Relaxed structures from a DFT study of the reaction Zn (adatom) + In (top layer) → Zn (top layer) + In (adatom) (incorporation of an adatom) on clean InN(11-20)

They can include metastable forms and reference structures, such as a clean host or a free molecule. Learned potentials proposed many of the starting structures, and made any amorphous part.

A slab (H16In40N40Zn), relaxed in r2SCAN+rVV10 with the first 32 atoms held:
97
Lattice="12.2549 0 0 0 11.4112 0 0 0 22.5" pbc="T T F"
H 4.277 2.294 6
H 10.405 2.294 6
H 1.85 5.147 6
H 7.978 5.147 6
H 4.277 8 6
H 10.405 8 6
H 1.85 10.852 6
H 7.978 10.852 6
H 1.5 2.487 6.607
H 7.627 2.487 6.607
H 4.628 5.34 6.607
H 10.755 5.34 6.607
H 1.5 8.193 6.607
H 7.627 8.193 6.607
H 4.628 11.046 6.607
H 10.755 11.046 6.607
In 1.021 0 7.436
In 7.149 0 7.436
N 1.021 2.165 7.436
N 7.149 2.165 7.436
In 5.106 2.853 7.436
In 11.234 2.853 7.436
N 5.106 5.018 7.436
N 11.234 5.018 7.436
In 1.021 5.706 7.436
In 7.149 5.706 7.436
N 1.021 7.87 7.436
N 7.149 7.87 7.436
In 5.106 8.558 7.436
In 11.234 8.558 7.436
N 5.106 10.723 7.436
N 11.234 10.723 7.436
In 4.055 0.038 9.195
In 10.192 0.033 9.197
N 4.112 2.201 9.23
N 10.24 2.197 9.228
In 2.068 2.891 9.196
In 8.206 2.89 9.189
N 2.011 5.054 9.232
N 8.148 5.053 9.226
In 4.048 5.743 9.192
In 10.192 5.753 9.197
N 4.107 7.905 9.229
N 10.25 7.915 9.241
In 2.063 8.597 9.201
In 8.208 8.594 9.188
N 2.018 10.76 9.229
N 8.145 10.756 9.23
In 1.014 0.045 10.984
In 7.131 0.051 10.969
N 1.053 2.215 10.969
N 7.168 2.217 10.96
In 5.119 2.898 10.977
In 11.256 2.893 10.975
N 5.065 5.068 10.977
N 11.213 5.059 10.961
In 7.114 5.742 10.954
In 1.002 5.753 10.986
N 1.068 7.918 10.983
N 7.136 7.91 10.955
In 5.09 8.611 10.983
In 11.273 8.602 11.014
N 5.084 10.775 10.971
N 11.224 10.769 10.955
N 10.219 2.179 12.746
N 8.175 5.054 12.728
In 8.221 8.599 12.679
In 4.072 0.035 12.792
In 10.229 0.007 12.791
N 4.085 2.196 12.76
In 2.051 2.9 12.796
In 8.209 2.888 12.762
N 2.013 5.063 12.785
In 4.034 5.752 12.791
In 10.21 5.767 12.774
N 4.084 7.914 12.798
N 10.231 7.919 12.761
N 8.17 10.749 12.752
N 2.058 10.757 12.761
In 2 8.603 12.85
In 0.842 0.156 14.332
In 7.003 0.204 14.316
In 5.266 3.02 14.325
In 11.422 2.994 14.325
In 6.969 5.78 14.295
In 5.287 8.734 14.339
In 0.794 5.907 14.357
N 7.188 2.246 14.534
N 11.165 5.029 14.535
N 11.215 10.772 14.537
N 1.079 2.202 14.556
N 5.05 5.071 14.558
N 0.958 7.944 14.568
N 7.227 7.868 14.574
N 5.117 10.768 14.551
In 11.218 8.668 14.672
Zn 8.855 8.127 15.596

A slab (H16In40N40Zn), relaxed in r2SCAN+rVV10 with the first 32 atoms held:
97
Lattice="12.2549 0 0 0 11.4112 0 0 0 22.5" pbc="T T F"
H 4.277 2.294 6
H 10.405 2.294 6
H 1.85 5.147 6
H 7.978 5.147 6
H 4.277 8 6
H 10.405 8 6
H 1.85 10.852 6
H 7.978 10.852 6
H 1.5 2.487 6.607
H 7.627 2.487 6.607
H 4.628 5.34 6.607
H 10.755 5.34 6.607
H 1.5 8.193 6.607
H 7.627 8.193 6.607
H 4.628 11.046 6.607
H 10.755 11.046 6.607
In 1.021 0 7.436
In 7.149 0 7.436
N 1.021 2.165 7.436
N 7.149 2.165 7.436
In 5.106 2.853 7.436
In 11.234 2.853 7.436
N 5.106 5.018 7.436
N 11.234 5.018 7.436
In 1.021 5.706 7.436
In 7.149 5.706 7.436
N 1.021 7.87 7.436
N 7.149 7.87 7.436
In 5.106 8.558 7.436
In 11.234 8.558 7.436
N 5.106 10.723 7.436
N 11.234 10.723 7.436
In 4.057 0.036 9.194
In 10.182 0.033 9.194
N 4.112 2.2 9.229
N 10.237 2.199 9.228
In 2.072 2.89 9.193
In 8.197 2.891 9.195
N 2.015 5.051 9.229
N 8.142 5.055 9.235
In 4.055 5.747 9.191
In 10.183 5.753 9.192
N 4.11 7.907 9.227
N 10.25 7.912 9.242
In 2.068 8.598 9.194
In 8.203 8.592 9.199
N 2.017 10.761 9.227
N 8.141 10.757 9.23
In 1 0.047 10.97
In 7.131 0.041 10.978
N 1.043 2.214 10.964
N 7.17 2.212 10.967
In 5.121 2.898 10.976
In 11.25 2.882 10.975
N 5.071 5.065 10.969
N 11.213 5.053 10.972
In 1.001 5.76 10.965
In 7.118 5.754 10.976
N 1.042 7.919 10.958
N 7.165 7.918 10.968
In 5.115 8.602 10.98
In 11.251 8.613 11.018
N 5.083 10.771 10.965
N 11.209 10.781 10.966
In 10.171 5.775 12.721
N 2.039 10.774 12.748
In 4.067 0.04 12.78
In 10.2 0.006 12.799
N 4.087 2.2 12.758
N 10.21 2.19 12.761
In 2.053 2.869 12.788
In 8.181 2.884 12.785
N 2.01 5.031 12.755
N 8.16 5.048 12.766
In 4.045 5.749 12.779
N 4.059 7.908 12.752
N 10.231 7.923 12.781
In 2.018 8.618 12.792
In 8.195 8.591 12.786
N 8.16 10.756 12.763
In 0.829 0.122 14.331
In 6.967 0.166 14.335
In 5.281 3.019 14.331
In 11.403 2.953 14.34
In 0.885 5.923 14.307
In 6.94 5.882 14.324
In 5.259 8.733 14.319
N 5.044 5.058 14.539
N 7.162 7.917 14.537
N 0.995 7.953 14.517
N 5.06 10.774 14.547
N 1.055 2.182 14.551
N 7.187 2.211 14.553
N 11.184 5.034 14.575
In 11.225 8.674 14.646
N 11.184 10.756 14.561
Zn 10.479 6.435 15.752

A slab (H16In40N40Zn), relaxed in r2SCAN+rVV10 with the first 32 atoms held:
97
Lattice="12.2549 0 0 0 11.4112 0 0 0 22.5" pbc="T T F"
H 4.277 2.294 6
H 10.405 2.294 6
H 1.85 5.147 6
H 7.978 5.147 6
H 4.277 8 6
H 10.405 8 6
H 1.85 10.852 6
H 7.978 10.852 6
H 1.5 2.487 6.607
H 7.627 2.487 6.607
H 4.628 5.34 6.607
H 10.755 5.34 6.607
H 1.5 8.193 6.607
H 7.627 8.193 6.607
H 4.628 11.046 6.607
H 10.755 11.046 6.607
In 1.021 0 7.436
In 7.149 0 7.436
N 1.021 2.165 7.436
N 7.149 2.165 7.436
In 5.106 2.853 7.436
In 11.234 2.853 7.436
N 5.106 5.018 7.436
N 11.234 5.018 7.436
In 1.021 5.706 7.436
In 7.149 5.706 7.436
N 1.021 7.87 7.436
N 7.149 7.87 7.436
In 5.106 8.558 7.436
In 11.234 8.558 7.436
N 5.106 10.723 7.436
N 11.234 10.723 7.436
In 4.055 0.037 9.193
In 10.185 0.038 9.195
N 4.113 2.198 9.228
N 10.24 2.202 9.235
In 2.073 2.894 9.191
In 8.199 2.9 9.192
N 2.017 5.055 9.227
N 8.133 5.06 9.242
In 4.059 5.745 9.194
In 10.18 5.739 9.199
N 4.111 7.908 9.227
N 10.241 7.904 9.23
In 2.07 8.595 9.194
In 8.2 8.591 9.194
N 2.015 10.758 9.229
N 8.146 10.757 9.228
In 1.006 0.045 10.977
In 7.133 0.03 10.975
N 1.056 2.212 10.969
N 7.17 2.2 10.972
In 5.126 2.907 10.965
In 11.264 2.901 10.976
N 5.085 5.067 10.959
N 11.218 5.065 10.968
In 1.012 5.75 10.98
In 7.131 5.761 11.018
N 1.044 7.918 10.965
N 7.174 7.928 10.966
In 5.127 8.605 10.97
In 11.251 8.599 10.978
N 5.084 10.772 10.964
N 11.213 10.77 10.967
In 8.211 2.922 12.721
N 4.088 7.921 12.748
In 4.074 0.017 12.788
In 10.201 0.032 12.785
N 4.117 2.179 12.755
N 10.222 2.195 12.766
In 2.082 2.896 12.779
N 2.068 5.055 12.752
N 8.152 5.07 12.781
In 10.187 5.739 12.786
In 4.11 5.766 12.793
N 10.222 7.903 12.763
In 2.06 8.598 12.78
In 8.182 8.564 12.799
N 8.172 10.749 12.762
N 2.04 10.759 12.759
In 6.979 0.102 14.34
In 0.846 0.167 14.332
In 11.441 3.029 14.324
In 5.242 3.07 14.307
In 0.868 5.88 14.319
In 5.299 8.681 14.331
In 11.416 8.725 14.335
N 1.082 2.206 14.539
N 5.132 5.1 14.518
N 11.22 5.065 14.538
N 1.067 7.921 14.547
N 7.198 2.183 14.574
In 7.157 5.821 14.646
N 7.198 7.903 14.561
N 5.073 10.74 14.551
N 11.195 10.769 14.553
Zn 7.904 3.583 15.752

A slab (H16In40N40Zn), relaxed in r2SCAN+rVV10 with the first 32 atoms held:
97
Lattice="12.2549 0 0 0 11.4112 0 0 0 22.5" pbc="T T F"
H 4.277 2.294 6
H 10.405 2.294 6
H 1.85 5.147 6
H 7.978 5.147 6
H 4.277 8 6
H 10.405 8 6
H 1.85 10.852 6
H 7.978 10.852 6
H 1.5 2.487 6.607
H 7.627 2.487 6.607
H 4.628 5.34 6.607
H 10.755 5.34 6.607
H 1.5 8.193 6.607
H 7.627 8.193 6.607
H 4.628 11.046 6.607
H 10.755 11.046 6.607
In 1.021 0 7.436
In 7.149 0 7.436
N 1.021 2.165 7.436
N 7.149 2.165 7.436
In 5.106 2.853 7.436
In 11.234 2.853 7.436
N 5.106 5.018 7.436
N 11.234 5.018 7.436
In 1.021 5.706 7.436
In 7.149 5.706 7.436
N 1.021 7.87 7.436
N 7.149 7.87 7.436
In 5.106 8.558 7.436
In 11.234 8.558 7.436
N 5.106 10.723 7.436
N 11.234 10.723 7.436
In 4.055 0.042 9.193
In 10.185 0.036 9.197
N 4.114 2.205 9.234
N 10.247 2.199 9.234
In 2.071 2.893 9.196
In 8.202 2.882 9.196
N 8.151 5.044 9.21
N 2.016 5.056 9.232
In 4.056 5.744 9.196
In 10.189 5.739 9.199
N 4.106 7.907 9.226
N 10.237 7.903 9.231
In 2.063 8.599 9.197
In 8.197 8.596 9.201
N 2.013 10.763 9.233
N 8.143 10.758 9.231
In 7.139 5.758 10.944
In 7.135 0.026 10.987
In 0.995 0.051 10.978
N 1.055 2.219 10.976
N 7.179 2.192 10.967
In 5.14 2.901 10.974
In 11.257 2.899 10.982
N 5.088 5.069 10.972
N 11.22 5.067 10.973
In 1.01 5.754 10.982
N 1.024 7.922 10.965
N 7.171 7.927 10.977
In 5.123 8.613 10.964
In 11.226 8.598 10.99
N 5.078 10.781 10.969
N 11.204 10.766 10.972
N 8.175 5.033 12.685
N 4.063 7.926 12.729
In 10.182 0.019 12.791
In 4.062 0.073 12.777
N 4.117 2.239 12.78
N 10.227 2.18 12.761
In 2.075 2.905 12.792
In 8.205 2.898 12.773
N 2.068 5.066 12.769
In 10.18 5.74 12.791
In 4.093 5.777 12.781
N 10.194 7.904 12.786
In 2.044 8.615 12.77
N 8.153 10.716 12.783
N 2.038 10.777 12.76
In 8.143 8.544 12.858
Zn 7.011 5.846 13.964
In 0.84 0.181 14.335
In 6.971 0.192 14.325
In 11.417 3.018 14.329
In 5.335 3.06 14.338
In 0.837 5.882 14.318
In 11.414 8.727 14.342
In 5.256 8.769 14.288
N 5.215 5.129 14.527
N 11.202 5.057 14.539
N 7.028 7.693 14.52
N 1.067 7.92 14.544
N 5.067 10.795 14.533
N 1.073 2.219 14.553
N 7.216 2.221 14.551
N 11.197 10.768 14.552
In 5.483 6.404 16.319

A slab (H16In40N40Zn), relaxed in r2SCAN+rVV10 with the first 32 atoms held:
97
Lattice="12.2549 0 0 0 11.4112 0 0 0 22.5" pbc="T T F"
H 4.277 2.294 6
H 10.405 2.294 6
H 1.85 5.147 6
H 7.978 5.147 6
H 4.277 8 6
H 10.405 8 6
H 1.85 10.852 6
H 7.978 10.852 6
H 1.5 2.487 6.607
H 7.627 2.487 6.607
H 4.628 5.34 6.607
H 10.755 5.34 6.607
H 1.5 8.193 6.607
H 7.627 8.193 6.607
H 4.628 11.046 6.607
H 10.755 11.046 6.607
In 1.021 0 7.436
In 7.149 0 7.436
N 1.021 2.165 7.436
N 7.149 2.165 7.436
In 5.106 2.853 7.436
In 11.234 2.853 7.436
N 5.106 5.018 7.436
N 11.234 5.018 7.436
In 1.021 5.706 7.436
In 7.149 5.706 7.436
N 1.021 7.87 7.436
N 7.149 7.87 7.436
In 5.106 8.558 7.436
In 11.234 8.558 7.436
N 5.106 10.723 7.436
N 11.234 10.723 7.436
In 4.053 0.035 9.192
In 10.187 0.038 9.196
N 4.107 2.198 9.225
N 10.246 2.201 9.234
In 2.067 2.896 9.196
In 8.204 2.89 9.195
N 2.003 5.06 9.244
N 8.143 5.05 9.228
In 4.048 5.748 9.182
In 10.184 5.74 9.202
N 4.107 7.908 9.23
N 10.241 7.904 9.229
In 2.063 8.596 9.199
In 8.201 8.595 9.193
N 2.012 10.759 9.233
N 8.147 10.759 9.227
N 5.098 5.051 10.938
In 7.144 0.035 10.98
In 0.996 0.051 10.977
N 1.048 2.221 10.972
N 7.189 2.203 10.974
In 5.145 2.884 10.953
In 11.25 2.906 10.983
N 11.182 5.072 10.998
In 0.975 5.753 10.996
In 7.15 5.755 10.989
N 1.033 7.92 10.968
N 7.174 7.921 10.956
In 5.134 8.614 10.968
In 11.235 8.598 10.986
N 5.086 10.78 10.963
N 11.208 10.768 10.97
In 4.078 5.771 12.682
N 4.078 7.916 12.744
In 4.071 0.042 12.781
In 10.191 0.033 12.787
N 4.109 2.216 12.751
N 10.23 2.194 12.768
In 2.073 2.902 12.78
In 8.21 2.919 12.788
N 2.048 5.066 12.777
N 8.093 5.059 12.798
In 10.129 5.74 12.83
N 10.21 7.901 12.773
In 2.053 8.61 12.776
In 8.163 8.555 12.82
N 8.172 10.729 12.76
N 2.04 10.773 12.756
Zn 6.923 5.906 14.146
In 0.851 0.183 14.335
In 6.974 0.154 14.314
In 5.359 3.007 14.28
In 11.43 3.022 14.332
In 5.323 8.718 14.309
In 11.409 8.74 14.329
In 0.83 5.883 14.371
N 5.109 5.088 14.512
N 11.196 5.055 14.548
N 7.128 7.765 14.496
N 1.064 7.933 14.545
N 5.068 10.759 14.536
N 1.093 2.225 14.559
N 7.226 2.189 14.551
N 11.202 10.781 14.552
In 3.604 5.498 15.967

A slab (H16In40N40Zn), relaxed in r2SCAN+rVV10 with the first 32 atoms held:
97
Lattice="12.2549 0 0 0 11.4112 0 0 0 22.5" pbc="T T F"
H 4.277 2.294 6
H 10.405 2.294 6
H 1.85 5.147 6
H 7.978 5.147 6
H 4.277 8 6
H 10.405 8 6
H 1.85 10.852 6
H 7.978 10.852 6
H 1.5 2.487 6.607
H 7.627 2.487 6.607
H 4.628 5.34 6.607
H 10.755 5.34 6.607
H 1.5 8.193 6.607
H 7.627 8.193 6.607
H 4.628 11.046 6.607
H 10.755 11.046 6.607
In 1.021 0 7.436
In 7.149 0 7.436
N 1.021 2.165 7.436
N 7.149 2.165 7.436
In 5.106 2.853 7.436
In 11.234 2.853 7.436
N 5.106 5.018 7.436
N 11.234 5.018 7.436
In 1.021 5.706 7.436
In 7.149 5.706 7.436
N 1.021 7.87 7.436
N 7.149 7.87 7.436
In 5.106 8.558 7.436
In 11.234 8.558 7.436
N 5.106 10.723 7.436
N 11.234 10.723 7.436
In 4.055 0.033 9.194
In 10.188 0.038 9.196
N 4.11 2.197 9.225
N 10.243 2.203 9.235
In 2.072 2.895 9.19
In 8.202 2.899 9.184
N 2.013 5.056 9.233
N 8.137 5.058 9.242
In 4.058 5.748 9.198
In 10.184 5.742 9.204
N 4.111 7.909 9.229
N 10.243 7.904 9.229
In 2.07 8.593 9.197
In 8.201 8.591 9.192
N 2.014 10.758 9.23
N 8.149 10.757 9.225
In 1.009 0.046 10.978
In 7.127 0.027 10.966
N 1.058 2.215 10.972
N 7.161 2.196 10.951
In 5.12 2.914 10.958
In 11.268 2.909 10.973
N 5.077 5.074 10.97
N 11.208 5.073 10.987
In 1.009 5.751 10.989
In 7.131 5.759 11.011
N 1.046 7.918 10.969
N 7.176 7.926 10.956
In 5.125 8.595 10.981
In 11.252 8.597 10.979
N 5.081 10.765 10.964
N 11.217 10.769 10.965
N 4.121 2.176 12.749
In 8.207 2.923 12.688
In 4.077 0.013 12.79
In 10.201 0.036 12.776
N 10.221 2.197 12.755
In 2.091 2.896 12.78
N 2.057 5.057 12.774
N 8.129 5.058 12.81
In 4.099 5.774 12.821
In 10.151 5.752 12.806
N 4.085 7.932 12.767
N 10.216 7.912 12.759
In 2.058 8.594 12.79
In 8.173 8.58 12.803
N 2.041 10.756 12.761
N 8.17 10.77 12.758
Zn 6.927 5.95 14.158
In 6.977 0.15 14.324
In 0.849 0.164 14.33
In 11.454 3.015 14.303
In 5.266 3.101 14.273
In 0.832 5.878 14.329
In 5.335 8.694 14.344
In 11.398 8.738 14.335
N 1.092 2.204 14.539
N 5.209 5.121 14.516
N 7.182 7.808 14.494
N 1.043 7.917 14.548
N 7.219 2.233 14.551
N 11.184 5.044 14.552
N 5.086 10.761 14.556
N 11.19 10.784 14.554
In 8.161 3.671 15.966

A slab (H16In40N40Zn), relaxed in r2SCAN+rVV10 with the first 32 atoms held:
97
Lattice="12.2549 0 0 0 11.4112 0 0 0 22.5" pbc="T T F"
H 4.277 2.294 6
H 10.405 2.294 6
H 1.85 5.147 6
H 7.978 5.147 6
H 4.277 8 6
H 10.405 8 6
H 1.85 10.852 6
H 7.978 10.852 6
H 1.5 2.487 6.607
H 7.627 2.487 6.607
H 4.628 5.34 6.607
H 10.755 5.34 6.607
H 1.5 8.193 6.607
H 7.627 8.193 6.607
H 4.628 11.046 6.607
H 10.755 11.046 6.607
In 1.021 0 7.436
In 7.149 0 7.436
N 1.021 2.165 7.436
N 7.149 2.165 7.436
In 5.106 2.853 7.436
In 11.234 2.853 7.436
N 5.106 5.018 7.436
N 11.234 5.018 7.436
In 1.021 5.706 7.436
In 7.149 5.706 7.436
N 1.021 7.87 7.436
N 7.149 7.87 7.436
In 5.106 8.558 7.436
In 11.234 8.558 7.436
N 5.106 10.723 7.436
N 11.234 10.723 7.436
In 4.061 0.037 9.2
In 10.178 0.037 9.189
N 4.116 2.199 9.233
N 10.235 2.201 9.224
In 2.079 2.889 9.194
In 8.189 2.894 9.2
N 2.015 5.053 9.228
N 8.129 5.058 9.245
In 4.06 5.745 9.194
In 10.168 5.745 9.179
N 4.113 7.908 9.231
N 10.239 7.906 9.23
In 2.077 8.598 9.195
In 8.191 8.593 9.199
N 2.016 10.761 9.231
N 8.141 10.757 9.231
N 11.226 5.059 10.945
In 1.017 0.046 10.983
In 7.125 0.037 10.982
N 1.063 2.215 10.979
N 7.166 2.206 10.965
In 5.116 2.891 10.996
In 11.269 2.89 10.951
N 5.052 5.058 10.969
In 7.101 5.744 11.01
In 1.014 5.765 10.968
N 1.054 7.931 10.979
N 7.165 7.912 10.958
In 5.118 8.601 10.991
In 11.262 8.618 10.963
N 5.075 10.77 10.975
N 11.218 10.783 10.961
N 10.204 2.21 12.722
In 10.135 5.761 12.663
N 10.227 7.909 12.744
In 4.091 0.026 12.822
In 10.171 0.045 12.76
N 4.125 2.194 12.806
In 2.101 2.893 12.792
In 8.168 2.916 12.775
N 1.992 5.053 12.779
N 8.131 5.067 12.806
In 4.06 5.75 12.81
N 4.089 7.912 12.775
In 2.074 8.602 12.808
In 8.169 8.569 12.795
N 8.161 10.742 12.758
N 2.042 10.766 12.779
Zn 6.864 5.901 14.154
In 0.849 0.198 14.327
In 6.961 0.167 14.336
In 11.396 2.977 14.28
In 0.789 5.885 14.313
In 11.398 8.783 14.301
In 5.356 3.112 14.355
In 5.37 8.644 14.356
N 5.136 5.135 14.507
N 7.236 7.755 14.51
N 11.189 10.818 14.534
N 7.226 2.199 14.554
N 1.052 2.25 14.554
N 11.082 5.057 14.557
N 1.011 7.911 14.55
N 5.095 10.694 14.55
In 9.277 5.475 15.854

A slab (H16In40N40Zn), relaxed in r2SCAN+rVV10 with the first 32 atoms held:
97
Lattice="12.2549 0 0 0 11.4112 0 0 0 22.5" pbc="T T F"
H 4.277 2.294 6
H 10.405 2.294 6
H 1.85 5.147 6
H 7.978 5.147 6
H 4.277 8 6
H 10.405 8 6
H 1.85 10.852 6
H 7.978 10.852 6
H 1.5 2.487 6.607
H 7.627 2.487 6.607
H 4.628 5.34 6.607
H 10.755 5.34 6.607
H 1.5 8.193 6.607
H 7.627 8.193 6.607
H 4.628 11.046 6.607
H 10.755 11.046 6.607
In 1.021 0 7.436
In 7.149 0 7.436
N 1.021 2.165 7.436
N 7.149 2.165 7.436
In 5.106 2.853 7.436
In 11.234 2.853 7.436
N 5.106 5.018 7.436
N 11.234 5.018 7.436
In 1.021 5.706 7.436
In 7.149 5.706 7.436
N 1.021 7.87 7.436
N 7.149 7.87 7.436
In 5.106 8.558 7.436
In 11.234 8.558 7.436
N 5.106 10.723 7.436
N 11.234 10.723 7.436
In 4.056 0.041 9.198
In 10.19 0.038 9.2
N 4.114 2.201 9.233
N 10.246 2.2 9.234
In 2.072 2.891 9.197
In 8.202 2.892 9.194
N 2.011 5.054 9.229
N 8.147 5.053 9.22
In 4.052 5.74 9.19
In 10.186 5.743 9.197
N 4.107 7.906 9.224
N 10.25 7.91 9.243
In 2.068 8.598 9.195
In 8.207 8.597 9.181
N 2.014 10.76 9.233
N 8.146 10.758 9.231
N 5.072 5.053 10.949
N 7.154 7.905 10.938
In 1.013 0.049 10.986
In 7.131 0.057 10.973
N 1.057 2.216 10.978
N 7.178 2.216 10.967
In 5.122 2.887 10.992
In 11.261 2.899 10.981
N 11.214 5.068 10.969
In 7.121 5.728 10.97
In 1.007 5.751 10.98
N 1.061 7.921 10.979
In 5.115 8.618 10.963
In 11.271 8.605 10.996
N 5.081 10.782 10.978
N 11.217 10.772 10.974
N 8.147 5.073 12.747
N 4.107 7.901 12.746
In 8.198 8.592 12.683
In 4.083 0.036 12.822
In 10.193 0.041 12.787
N 4.124 2.202 12.807
N 10.219 2.203 12.76
In 2.087 2.893 12.797
In 8.193 2.923 12.785
N 2.034 5.053 12.761
In 4.074 5.737 12.778
In 10.168 5.741 12.773
N 10.23 7.912 12.788
In 2.076 8.606 12.798
N 8.162 10.742 12.758
N 2.048 10.768 12.776
Zn 6.915 5.81 14.078
In 0.839 0.195 14.332
In 6.95 0.186 14.31
In 11.404 3.042 14.332
In 5.337 3.14 14.346
In 0.832 5.879 14.323
In 5.317 8.627 14.326
In 11.433 8.731 14.412
N 7.191 2.205 14.531
N 5.158 5.181 14.505
N 7.234 7.745 14.481
N 5.111 10.667 14.544
N 11.197 10.782 14.549
N 1.055 2.233 14.551
N 11.169 5.087 14.555
N 1.082 7.914 14.55
In 8.87 7.816 15.829

A slab (H16In40N40Zn), relaxed in r2SCAN+rVV10 with the first 32 atoms held:
97
Lattice="12.2549 0 0 0 11.4112 0 0 0 22.5" pbc="T T F"
H 4.277 2.294 6
H 10.405 2.294 6
H 1.85 5.147 6
H 7.978 5.147 6
H 4.277 8 6
H 10.405 8 6
H 1.85 10.852 6
H 7.978 10.852 6
H 1.5 2.487 6.607
H 7.627 2.487 6.607
H 4.628 5.34 6.607
H 10.755 5.34 6.607
H 1.5 8.193 6.607
H 7.627 8.193 6.607
H 4.628 11.046 6.607
H 10.755 11.046 6.607
In 1.021 0 7.436
In 7.149 0 7.436
N 1.021 2.165 7.436
N 7.149 2.165 7.436
In 5.106 2.853 7.436
In 11.234 2.853 7.436
N 5.106 5.018 7.436
N 11.234 5.018 7.436
In 1.021 5.706 7.436
In 7.149 5.706 7.436
N 1.021 7.87 7.436
N 7.149 7.87 7.436
In 5.106 8.558 7.436
In 11.234 8.558 7.436
N 5.106 10.723 7.436
N 11.234 10.723 7.436
In 4.049 0.043 9.185
In 10.185 0.041 9.195
N 4.113 2.2 9.238
N 10.244 2.202 9.235
In 2.068 2.892 9.2
In 8.199 2.897 9.199
N 2.01 5.054 9.231
N 8.141 5.056 9.228
In 4.053 5.742 9.187
In 10.183 5.738 9.201
N 4.104 7.908 9.219
N 10.243 7.903 9.227
In 2.066 8.598 9.195
In 8.203 8.589 9.191
N 2.006 10.764 9.245
N 8.146 10.754 9.226
N 5.087 5.062 10.938
In 5.14 8.593 10.949
In 0.982 0.055 10.991
In 7.145 0.055 10.967
N 1.047 2.218 10.98
N 7.183 2.214 10.979
In 5.134 2.903 10.985
In 11.246 2.904 10.991
N 11.202 5.068 10.981
In 0.994 5.748 10.979
In 7.142 5.735 11.002
N 1.037 7.921 10.963
N 7.179 7.91 10.954
In 11.244 8.602 10.977
N 5.096 10.766 10.958
N 11.192 10.774 10.982
In 4.056 0.06 12.7
N 2.05 5.058 12.75
N 4.066 7.919 12.707
In 10.165 0.038 12.799
N 4.127 2.208 12.803
N 10.214 2.198 12.78
In 2.083 2.896 12.793
In 8.185 2.919 12.814
N 8.139 5.06 12.789
In 4.088 5.745 12.759
In 10.157 5.74 12.809
N 10.232 7.902 12.759
In 2.05 8.61 12.766
In 8.189 8.555 12.793
N 8.13 10.73 12.764
N 2.03 10.778 12.789
Zn 6.976 5.918 14.156
In 6.943 0.143 14.309
In 11.422 3.053 14.33
In 5.346 3.181 14.341
In 0.87 5.897 14.322
In 5.343 8.506 14.283
In 11.414 8.717 14.336
In 0.794 0.179 14.383
N 1.065 2.222 14.548
N 7.145 2.158 14.54
N 11.226 5.089 14.545
N 5.186 5.21 14.48
N 7.235 7.804 14.525
N 1.089 7.946 14.56
N 5.021 10.64 14.55
N 11.161 10.755 14.554
In 3.424 10.959 15.949

A slab (H16In40N40Zn), relaxed in r2SCAN+rVV10 with the first 32 atoms held:
97
Lattice="12.2549 0 0 0 11.4112 0 0 0 22.5" pbc="T T F"
H 4.277 2.294 6
H 10.405 2.294 6
H 1.85 5.147 6
H 7.978 5.147 6
H 4.277 8 6
H 10.405 8 6
H 1.85 10.852 6
H 7.978 10.852 6
H 1.5 2.487 6.607
H 7.627 2.487 6.607
H 4.628 5.34 6.607
H 10.755 5.34 6.607
H 1.5 8.193 6.607
H 7.627 8.193 6.607
H 4.628 11.046 6.607
H 10.755 11.046 6.607
In 1.021 0 7.436
In 7.149 0 7.436
N 1.021 2.165 7.436
N 7.149 2.165 7.436
In 5.106 2.853 7.436
In 11.234 2.853 7.436
N 5.106 5.018 7.436
N 11.234 5.018 7.436
In 1.021 5.706 7.436
In 7.149 5.706 7.436
N 1.021 7.87 7.436
N 7.149 7.87 7.436
In 5.106 8.558 7.436
In 11.234 8.558 7.436
N 5.106 10.723 7.436
N 11.234 10.723 7.436
In 4.065 0.039 9.202
In 10.18 0.042 9.196
N 4.117 2.2 9.236
N 10.243 2.203 9.233
In 2.079 2.89 9.191
In 8.194 2.893 9.2
N 2.019 5.053 9.221
N 8.138 5.053 9.229
In 4.064 5.745 9.194
In 10.175 5.735 9.199
N 4.117 7.911 9.239
N 10.241 7.901 9.226
In 2.081 8.599 9.182
In 8.197 8.595 9.192
N 2.016 10.76 9.235
N 8.144 10.758 9.231
N 5.088 5.058 10.945
In 0.988 5.74 10.948
In 7.141 0.04 10.989
In 0.998 0.062 10.97
N 1.049 2.224 10.971
N 7.182 2.203 10.971
In 5.134 2.891 10.992
In 11.247 2.9 10.984
N 11.197 5.068 10.986
In 7.138 5.742 11.001
N 1.03 7.913 10.955
N 7.192 7.915 10.961
In 5.151 8.606 10.986
In 11.24 8.614 10.964
N 5.086 10.773 10.975
N 11.206 10.779 10.979
N 2.07 5.066 12.712
In 2.095 8.621 12.679
In 4.089 0.042 12.807
In 10.173 0.037 12.799
N 4.128 2.209 12.799
N 10.209 2.195 12.768
In 2.105 2.897 12.77
In 8.17 2.915 12.803
N 8.115 5.058 12.79
In 10.122 5.734 12.8
In 4.122 5.754 12.778
N 4.093 7.919 12.766
N 10.258 7.895 12.764
In 8.188 8.563 12.811
N 8.161 10.737 12.778
N 2.037 10.768 12.764
Zn 6.926 5.902 14.17
In 0.843 0.231 14.304
In 6.927 0.16 14.335
In 11.384 3.039 14.324
In 0.842 5.784 14.25
In 11.408 8.729 14.316
In 5.341 3.142 14.366
In 5.392 8.641 14.365
N 7.18 2.183 14.543
N 1.054 2.264 14.532
N 5.146 5.177 14.524
N 7.236 7.766 14.507
N 11.188 5.091 14.555
N 1.111 7.88 14.558
N 5.051 10.691 14.552
N 11.234 10.758 14.551
In 2.693 8.246 16.006
